Relaxed structures from a DFT study of a free-standing (110) film of 8 cation layers cut from cubic (fluorite, Fm-3m) CeO2; in-plane lattice relaxed, with areas as cut, bare

They can include metastable forms, forms that only their symmetry keeps from distorting, and reference structures, such as a clean host or a free molecule. Many lattices were held, and may come from another functional. Learned potentials proposed many of the starting structures, and made any amorphous part.

A film (16 Ce and 32 O atoms), relaxed in r2SCAN+rVV10 with the lattice free:
48
Lattice="5.4569 0.0005 0 0.0008 7.5 0 0 0 27.5" pbc="T T F"
O 1.294 1.876 6.978
O 4.154 1.876 6.978
O 1.294 5.626 6.978
O 4.155 5.626 6.978
Ce 5.452 0.001 7.116
Ce 5.453 3.751 7.116
Ce 2.724 1.876 8.805
Ce 2.725 5.626 8.805
O 1.349 0.001 8.897
O 4.099 0.001 8.897
O 1.35 3.751 8.897
O 4.099 3.751 8.897
O 1.364 1.876 10.832
O 4.085 1.876 10.832
O 1.364 5.626 10.832
O 4.085 5.626 10.832
Ce 5.453 0.001 10.873
Ce 5.453 3.751 10.873
O 1.355 0.001 12.782
O 4.095 0.001 12.782
Ce 2.725 1.876 12.758
O 1.355 3.751 12.782
O 4.095 3.751 12.782
Ce 2.725 5.626 12.758
Ce 5.453 0.001 14.742
O 1.366 1.876 14.718
O 4.083 1.876 14.718
Ce 5.453 3.751 14.742
O 1.367 5.626 14.718
O 4.084 5.626 14.718
Ce 2.724 1.876 16.627
Ce 2.725 5.626 16.627
O 1.356 0.001 16.668
O 4.092 0.001 16.668
O 1.357 3.751 16.668
O 4.093 3.751 16.668
O 1.37 1.876 18.603
O 4.078 1.876 18.603
O 1.371 5.626 18.603
O 4.078 5.626 18.603
Ce 5.452 0.001 18.694
Ce 5.453 3.751 18.694
Ce 2.724 1.876 20.384
Ce 2.725 5.626 20.384
O 1.426 0.001 20.522
O 4.022 0.001 20.522
O 1.426 3.751 20.522
O 4.023 3.751 20.522
